Relaxed surfaces of NbTi2WC4 (P63/mmc)

Miller indices refer to the conventional cell with roughly a = 3.0 Å, c = 20.7 Å. A slab's termination, or an adsorbate's site, needn't be the most stable one. Unless it was free, the lattice is the bulk crystal's, which may come from another functional.

A (10-10) slab (32 C, 8 Nb, 16 Ti and 8 W atoms), relaxed in r2SCAN:
64
Lattice="3.0607 0 0 0 20.5153 0 0 0 29.8005" pbc="T T F"
W 0 15.386 7.76
C 1.53 14.058 8.355
C 1.53 16.715 8.355
Ti 0 12.88 9.308
Ti 0 17.893 9.308
C 1.53 11.574 10.035
C 1.53 19.198 10.035
W 1.53 15.386 10.156
Nb 0 10.33 10.987
C 0 14.089 10.997
C 0 16.684 10.997
Nb 0 20.443 10.987
C 1.53 1.312 11.741
C 1.53 8.946 11.741
Ti 1.53 12.856 11.894
Ti 1.53 17.917 11.894
Ti 0 2.516 12.745
Ti 0 7.742 12.745
C 0 11.564 12.661
C 0 19.209 12.661
W 0 15.386 12.77
C 1.53 3.832 13.507
C 1.53 6.426 13.507
Nb 1.53 10.264 13.616
C 1.53 14.1 13.644
C 1.53 16.673 13.644
Nb 1.53 20.509 13.616
W 0 5.129 14.345
C 0 1.356 14.429
C 0 8.902 14.429
Ti 0 12.826 14.487
Ti 0 17.947 14.487
Ti 1.53 2.569 15.314
Ti 1.53 7.689 15.314
C 1.53 11.613 15.372
C 1.53 19.16 15.372
W 1.53 15.386 15.456
Nb 0 0.007 16.184
C 0 3.842 16.156
C 0 6.415 16.156
Nb 0 10.251 16.184
C 0 14.089 16.294
C 0 16.684 16.294
W 1.53 5.129 17.031
C 1.53 1.306 17.14
C 1.53 8.952 17.14
Ti 1.53 12.774 17.056
Ti 1.53 17.999 17.056
Ti 0 2.598 17.907
Ti 0 7.659 17.907
C 0 11.57 18.06
C 0 19.203 18.06
Nb 1.53 0.072 18.813
C 1.53 3.831 18.803
C 1.53 6.426 18.803
Nb 1.53 10.186 18.813
W 0 5.129 19.645
C 0 1.317 19.765
C 0 8.941 19.765
Ti 1.53 2.622 20.492
Ti 1.53 7.636 20.492
C 0 3.8 21.445
C 0 6.458 21.445
W 1.53 5.129 22.04

A (10-11) slab (32 C, 8 Nb, 16 Ti and 8 W atoms), relaxed in r2SCAN with the first 31 atoms held:
64
Lattice="3.0607 0 0 1.5304 20.6858 0 0 0 28.3622" pbc="T T F"
Ti 3.061 6.709 11.66
C 1.53 2.797 12.045
Ti 1.53 16.996 12.098
C 3.061 10.592 12.162
C 1.53 5.338 12.374
C 3.061 0.192 12.6
W 3.061 14.354 12.648
Nb 1.53 9.154 12.867
W 3.061 3.954 13.086
C 3.061 18.116 13.134
C 1.53 12.97 13.36
Ti 1.53 1.313 13.635
C 3.061 7.717 13.572
C 1.53 15.511 13.688
Ti 3.061 11.599 14.073
Nb 1.53 19.327 14.181
Ti 1.53 6.37 14.289
C 3.061 2.457 14.674
Ti 3.061 16.656 14.727
C 1.53 10.252 14.79
C 3.061 4.999 15.002
C 3.061 20.538 15.228
W 1.53 14.014 15.276
Nb 3.061 8.814 15.496
W 1.53 3.615 15.715
C 1.53 17.777 15.763
C 3.061 12.63 15.989
C 1.53 7.377 16.201
Ti 3.061 0.973 16.264
C 3.061 15.172 16.317
Ti 1.53 11.259 16.702
W 3.061 14.952 7.688
C 1.53 13.567 8.117
C 1.53 16.216 8.419
Ti 3.061 12.282 8.938
Nb 1.53 20.115 9.049
C 1.53 10.894 9.504
Ti 3.061 17.289 9.479
C 1.53 0.568 9.885
W 1.53 14.686 10.065
Nb 3.061 9.557 10.301
C 1.53 18.511 10.413
C 3.061 13.285 10.746
C 1.53 8.057 10.852
C 3.061 15.871 11.038
Ti 3.061 1.625 11.12
Ti 1.53 11.955 11.507
Nb 3.061 19.654 11.549
Ti 3.061 6.025 16.859
Nb 3.061 18.909 17.037
C 1.53 2.119 17.294
Ti 1.53 16.352 17.299
C 3.061 9.91 17.508
C 1.53 4.693 17.613
C 1.53 20.229 17.927
Nb 1.53 8.417 18.061
C 3.061 17.327 18.232
W 3.061 3.3 18.29
Ti 1.53 0.692 18.822
C 3.061 7.078 18.857
Ti 1.53 5.691 19.427
C 3.061 1.758 19.914
C 3.061 4.405 20.237
W 1.53 3.008 20.656
